Relaxed structures from a DFT study of the aqueous equilibrium [Cr(H2O)6]³⁺ + C2H4NO2⁻ ⇌ [Cr(C2H4NO2)(H2O)4]²⁺ + 2 H2O; ligand, in any protonation state: glycinate

They can include metastable forms and fragments. Learned potentials proposed many of the starting structures.

A dissolved species (2 C, 1 Cr, 14 H, 1 N and 7 O atoms, charge +2, quartet), relaxed in B3LYP-D4 in a continuum of water:
25
pbc="F F F"
Cr -0.008 -0.977 -0.906
N 0.336 2.914 1.434
C 0.434 1.776 2.381
C 0.354 0.432 1.678
O 0.215 0.473 0.406
O 0.423 -0.595 2.373
H 1.105 2.908 0.748
H -0.545 2.895 0.902
H 1.388 1.85 2.919
H -0.386 1.854 3.107
O -2.051 -1.028 -0.469
O -0.324 -2.447 -2.296
O 0.188 -2.39 0.52
O 1.786 -1.008 -1.4
O -0.489 0.439 -2.31
H 0.376 3.811 1.938
H -2.661 -0.72 -1.16
H -2.407 -1.875 -0.151
H 0.367 -2.548 -2.974
H -1.174 -2.433 -2.769
H 0.32 -1.881 1.381
H 0.967 -2.961 0.406
H 2.343 -0.424 -0.862
H 0.227 0.64 -2.937
H -0.784 1.297 -1.957

A dissolved species (2 C, 1 Cr, 12 H, 1 N and 6 O atoms, charge +2, quartet), relaxed in B3LYP-D4 in a continuum of water:
22
pbc="F F F"
Cr 0.496 -0.08 -0.14
N -1.475 0.255 -0.597
C -2.276 0.285 0.649
C -1.373 0.523 1.853
O -1.828 0.8 2.956
O -0.093 0.374 1.623
H -1.832 -0.459 -1.24
H -1.544 1.151 -1.089
H -2.764 -0.69 0.794
H -3.057 1.056 0.607
O 2.433 -0.406 0.401
O 0.979 -0.568 -2.058
O 0.911 1.851 -0.518
O 0.067 -2.018 0.181
H 0.092 -2.339 1.1
H 1.644 2.05 -1.126
H 2.604 -1.155 0.999
H 1.921 -0.722 -2.248
H 1.006 2.444 0.249
H 2.93 0.351 0.759
H 0.636 -0.022 -2.787
H 0.521 -2.681 -0.368

A dissolved species (2 C, 1 Cr, 12 H, 1 N and 6 O atoms, charge +2, quartet), relaxed in B3LYP-D4 in a continuum of water:
22
pbc="F F F"
Cr 0.39 0.264 -0.148
N -1.521 -0.478 -0.213
C -1.738 -1.398 0.929
C -0.692 -1.157 2.009
O 0.33 -0.431 1.637
O -0.799 -1.64 3.13
H -1.702 -0.955 -1.102
H -2.175 0.31 -0.166
H -1.622 -2.437 0.588
H -2.747 -1.286 1.349
O 0.324 0.941 -2.067
O 1.071 -1.503 -0.829
O 2.305 0.929 0.055
O -0.305 2.035 0.503
H -0.504 1.331 -2.399
H -0.203 2.223 1.453
H 2.988 0.525 -0.509
H 1.501 -1.515 -1.702
H 2.457 1.89 0.033
H 1.041 1.536 -2.348
H -0.033 2.836 0.022
H 1.634 -2.02 -0.226

A dissolved species (2 C, 1 Cr, 14 H, 1 N and 7 O atoms, charge +2, quartet), relaxed in B3LYP-D4 in a continuum of water:
25
pbc="F F F"
Cr 0.63 0.795 -0.916
N -0.745 -1.322 2.874
C -1.203 -2.096 1.693
C -0.751 -1.476 0.383
O -0.092 -0.382 0.481
O -1.047 -2.058 -0.672
H 0.283 -1.269 2.922
H -1.099 -0.355 2.857
H -2.301 -2.142 1.711
H -0.808 -3.118 1.769
O 2.372 0.153 -0.771
O 0.858 2.221 0.543
O 0.124 -0.493 -2.385
O 1.34 2.163 -2.259
O -1.255 1.644 -1.236
H -1.075 -1.758 3.746
H -0.369 -1.239 -1.921
H 2.454 -0.599 -0.165
H 1.652 2.776 0.451
H 0.876 1.879 1.454
H 0.887 -0.896 -2.833
H 2.154 1.916 -2.731
H 0.714 2.48 -2.933
H -1.647 2.117 -0.482
H -1.952 1.06 -1.579

A dissolved species (2 C, 1 Cr, 14 H, 1 N and 7 O atoms, charge +2, quartet), relaxed in B3LYP-D4 in a continuum of water:
25
pbc="F F F"
Cr 0.48 0.739 -1.041
N -0.355 -1.32 2.927
C -0.985 -2.107 1.837
C -0.747 -1.492 0.469
O -0.048 -0.419 0.452
O -1.234 -2.061 -0.521
H -0.529 -1.761 3.841
H 0.665 -1.248 2.805
H -2.065 -2.165 2.027
H -0.57 -3.123 1.856
O 2.171 -0.019 -1.233
O 1.066 2.109 0.369
O -0.378 -0.482 -2.402
O 0.999 2.048 -2.524
O -1.364 1.724 -0.989
H -0.725 -0.36 2.97
H -0.784 -1.231 -1.866
H 2.302 -0.807 -0.683
H 1.82 2.671 0.119
H 1.29 1.734 1.239
H 0.255 -0.888 -3.018
H 1.949 2.224 -2.637
H 0.55 2.91 -2.538
H -2.133 1.237 -1.33
H -1.633 2.086 -0.128

A dissolved species (2 C, 1 Cr, 14 H, 1 N and 7 O atoms, charge +2, quartet), relaxed in B3LYP-D4 in a continuum of water:
25
pbc="F F F"
Cr 1.325 0.06 0.636
N -3.061 0.2 -0.751
C -2.235 -0.388 -1.836
C -0.766 -0.471 -1.459
O -0.452 -0.024 -0.304
O 0.019 -0.961 -2.29
H -2.752 1.151 -0.509
H -3.017 -0.363 0.11
H -2.347 0.233 -2.735
H -2.614 -1.395 -2.056
O 2.957 0.167 1.537
O 0.938 -1.788 1.391
O 2.246 -0.778 -0.955
O 1.626 1.868 -0.248
O 0.326 0.912 2.194
H -4.05 0.256 -1.035
H 1.521 -0.971 -1.626
H 2.888 0.204 2.504
H 0.002 -2 1.552
H 1.418 -2.019 2.205
H 2.703 -1.615 -0.769
H 0.838 2.421 -0.39
H 2.289 2.435 0.182
H 0.776 1.645 2.649
H -0.577 1.221 2.002

A dissolved species (2 C, 1 Cr, 14 H, 1 N and 7 O atoms, charge +2, quartet), relaxed in B3LYP-D4 in a continuum of water:
25
pbc="F F F"
Cr -0.455 1.27 -0.266
N 0.644 -2.76 1.532
C 1.545 -2.487 0.384
C 1.26 -1.145 -0.266
O 0.3 -0.469 0.247
O 1.961 -0.8 -1.23
H 0.862 -3.673 1.956
H 0.736 -2.045 2.267
H 1.416 -3.286 -0.359
H 2.583 -2.505 0.742
O -1.606 0.367 -1.761
O 0.486 2.232 1.02
O -1.346 3.033 -0.797
O 0.931 1.538 -1.71
O -2.036 0.865 0.978
H 1.529 2.288 -1.548
H 1.156 1.704 1.48
H -1.979 0.017 1.452
H -1.384 3.722 -0.112
H -2.186 -0.362 -1.483
H -0.345 -2.778 1.246
H -1.129 0.049 -2.546
H 1.495 0.704 -1.694
H -2.234 2.984 -1.192
H -2.205 1.54 1.658

A dissolved species (2 C, 1 Cr, 12 H, 1 N and 6 O atoms, charge +2, quartet), relaxed in B3LYP-D4 in a continuum of water:
22
pbc="F F F"
Cr -0.26 0.06 -0.448
N 1.455 0.171 0.67
C 1.207 -0.377 2.024
C -0.289 -0.451 2.302
O -1.056 -0.294 1.254
O -0.726 -0.673 3.425
H 2.225 -0.327 0.212
H 1.74 1.154 0.729
H 1.702 0.224 2.798
H 1.603 -1.402 2.083
O -0.555 2.034 -0.195
O -2.007 -0.076 -1.486
O 0.069 -1.903 -0.728
O 0.724 0.418 -2.194
H -0.707 2.58 -0.986
H -1.217 2.3 0.467
H -2.457 -0.94 -1.491
H -2.69 0.59 -1.292
H -0.543 -2.521 -0.291
H 0.187 -2.215 -1.643
H 1.415 1.103 -2.216
H 0.182 0.545 -2.993

A dissolved species (2 C, 1 Cr, 12 H, 1 N and 6 O atoms, charge +2, quartet), relaxed in B3LYP-D4 in a continuum of water:
22
pbc="F F F"
Cr -0.305 0.064 -0.386
N 1.452 0.155 0.669
C 1.262 -0.451 2.008
C -0.22 -0.524 2.35
O -1.031 -0.331 1.342
O -0.609 -0.778 3.484
H 2.208 -0.316 0.162
H 1.728 1.138 0.757
H 1.801 0.109 2.783
H 1.646 -1.482 2.001
O -0.612 2.025 -0.07
O -2.116 -0.09 -1.304
O 0.031 -1.894 -0.707
O 0.596 0.474 -2.164
H -1.296 2.265 0.58
H -0.739 2.601 -0.845
H -2.225 -0.781 -1.981
H -2.513 0.721 -1.667
H -0.587 -2.522 -0.292
H 0.166 -2.19 -1.625
H 0.017 0.716 -2.908
H 1.348 1.092 -2.186

A dissolved species (2 C, 1 Cr, 12 H, 1 N and 6 O atoms, charge +2, quartet), relaxed in B3LYP-D4 in a continuum of water:
22
pbc="F F F"
Cr 0.356 0.161 0.303
N -1.513 0.076 -0.536
C -1.541 -0.967 -1.588
C -0.375 -1.93 -1.411
O 0.558 -1.522 -0.589
O -0.314 -2.99 -2.022
H -1.785 0.986 -0.921
H -2.19 -0.141 0.202
H -2.49 -1.52 -1.581
H -1.429 -0.494 -2.575
O 1.011 1.136 -1.331
O -0.327 -0.768 1.951
O 2.254 0.114 1.042
O 0.031 1.968 1.182
H 1.379 2.028 -1.205
H 1.617 0.658 -1.924
H -0.158 -0.345 2.812
H -0.117 -1.713 2.05
H 2.365 0.032 2.005
H 2.87 0.809 0.749
H -0.859 2.185 1.509
H 0.656 2.237 1.879

A dissolved species (2 C, 1 Cr, 14 H, 1 N and 7 O atoms, charge +2, quartet), relaxed in B3LYP-D4 in a continuum of water:
25
pbc="F F F"
Cr -0.01 -0.973 -0.909
N 0.327 2.917 1.427
C 0.447 1.781 2.374
C 0.358 0.436 1.675
O 0.208 0.474 0.405
O 0.435 -0.59 2.372
H 1.076 2.906 0.721
H -0.569 2.9 0.92
H 1.412 1.859 2.893
H -0.358 1.858 3.117
O -2.058 -1.015 -0.491
O -0.322 -2.448 -2.296
O 0.191 -2.383 0.519
O 1.784 -0.995 -1.404
O -0.492 0.435 -2.319
H 0.384 3.816 1.927
H -2.662 -0.906 -1.245
H -2.383 -1.785 0.005
H 0.372 -2.55 -2.971
H -1.169 -2.43 -2.773
H 0.327 -1.873 1.379
H 0.968 -2.956 0.403
H 2.342 -0.429 -0.849
H 0.248 0.684 -2.901
H -0.855 1.271 -1.977

A dissolved species with 12 outer waters (2 C, 1 Cr, 36 H, 1 N and 18 O atoms, charge +2, quartet), relaxed in B3LYP-D4 in a continuum of water:
58
pbc="F F F"
Cr -0.746 -0.483 0.602
N -2.77 -0.908 0.482
C -3.106 -1.978 1.446
C -2.065 -2.055 2.555
O -0.945 -1.435 2.308
O -2.275 -2.69 3.586
H -3.046 -1.178 -0.465
H -3.289 -0.054 0.702
H -3.097 -2.949 0.929
H -4.105 -1.837 1.882
O -0.715 0.406 -1.186
O -0.38 -2.247 -0.286
O 1.208 -0.19 0.862
O -1.167 1.245 1.528
H -1.581 0.745 -1.579
H -0.716 1.373 2.41
H 1.834 -0.596 0.19
H -0.054 -2.14 -1.224
H 1.548 0.713 1.125
H -0.013 1.09 -1.331
H -0.987 2.079 1.011
H 0.335 -2.775 0.173
O 2.746 -1.416 -0.889
H 3.528 -0.892 -1.187
H 2.145 -1.508 -1.662
O 0.658 -1.722 -2.678
H 0.547 -2.267 -3.497
H 0.189 -0.884 -2.823
O 0.431 -3.33 -4.865
H -0.482 -3.553 -5.105
H 0.813 -2.96 -5.677
O 0.819 -0.938 4.344
H 1.717 -1.171 4.061
H 0.23 -1.242 3.613
O -3.154 3.67 -1.004
H -3.203 4.422 -1.613
H -2.248 3.709 -0.613
O 1.195 2.29 -1.485
H 1.414 2.594 -2.38
H 2.04 2.035 -1.08
O -3.004 1.214 -2.132
H -3.124 2.141 -1.794
H -3.024 1.285 -3.098
O 2.072 2.156 1.761
H 1.723 2.873 1.209
H 1.487 2.141 2.554
O 1.761 -3.492 0.702
H 1.904 -3.319 1.645
H 2.34 -2.85 0.235
O -0.663 3.485 0.148
H 0.066 3.225 -0.461
H -0.323 4.222 0.679
O 0.253 1.629 3.756
H 0.502 0.728 4.098
H -0.075 2.137 4.513
O 4.933 0.091 -1.615
H 4.804 0.593 -2.436
H 5.116 0.768 -0.944

A dissolved species with 12 outer waters (2 C, 1 Cr, 38 H, 1 N and 19 O atoms, charge +2, quartet), relaxed in B3LYP-D4 in a continuum of water:
61
pbc="F F F"
Cr 0.317 -0.766 0.011
N -0.226 2.701 2.736
C 0.371 1.633 3.572
C 0.524 0.346 2.777
O 0.381 0.481 1.518
O 0.776 -0.717 3.373
H 0.366 2.916 1.903
H -1.159 2.392 2.37
H 1.362 1.957 3.922
H -0.269 1.457 4.446
O -1.725 -0.859 0.306
O 0.092 -2.084 -1.488
O 0.543 -2.342 1.303
O 2.208 -0.688 -0.28
O 0.045 0.874 -1.146
H -0.351 3.563 3.278
H -2.274 -0.731 -0.527
H -2.012 -1.722 0.711
H 0.897 -2.585 -1.813
H -0.402 -1.785 -2.298
H 0.686 -1.916 2.2
H 1.38 -2.837 1.095
H 2.646 0.022 0.239
H 0.354 0.829 -2.095
H -0.844 1.331 -1.142
O -2.526 1.56 1.587
H -2.269 0.648 1.333
H -3.425 1.497 1.989
O -3.114 -0.349 -1.886
H -2.495 -0.604 -2.606
H -3.004 0.62 -1.793
O 2.93 -3.146 0.356
H 3.71 -3.26 0.92
H 2.869 -2.17 0.138
O -2.28 2.174 -1.035
H -2.462 2.125 -0.061
H -2.257 3.113 -1.269
O -1.143 -1.138 -3.669
H -1.241 -1.707 -4.448
H -0.443 -0.476 -3.886
O 3.405 1.413 1.182
H 2.755 2.091 0.887
H 4.256 1.705 0.823
O 2.256 -3.381 -2.358
H 2.651 -3.539 -1.475
H 2.7 -2.561 -2.669
O 0.912 0.628 -3.654
H 1.111 1.419 -4.176
H 1.78 0.176 -3.466
O 3.037 -0.741 -2.773
H 3.94 -0.398 -2.847
H 2.78 -0.659 -1.8
O 1.303 3.001 0.322
H 1.401 3.801 -0.215
H 0.895 2.327 -0.263
O -2.115 -3.232 1.502
H -2.411 -3.946 0.916
H -1.138 -3.284 1.496
O -5.027 1.395 2.726
H -5.312 2.231 3.129
H -5.715 1.197 2.07
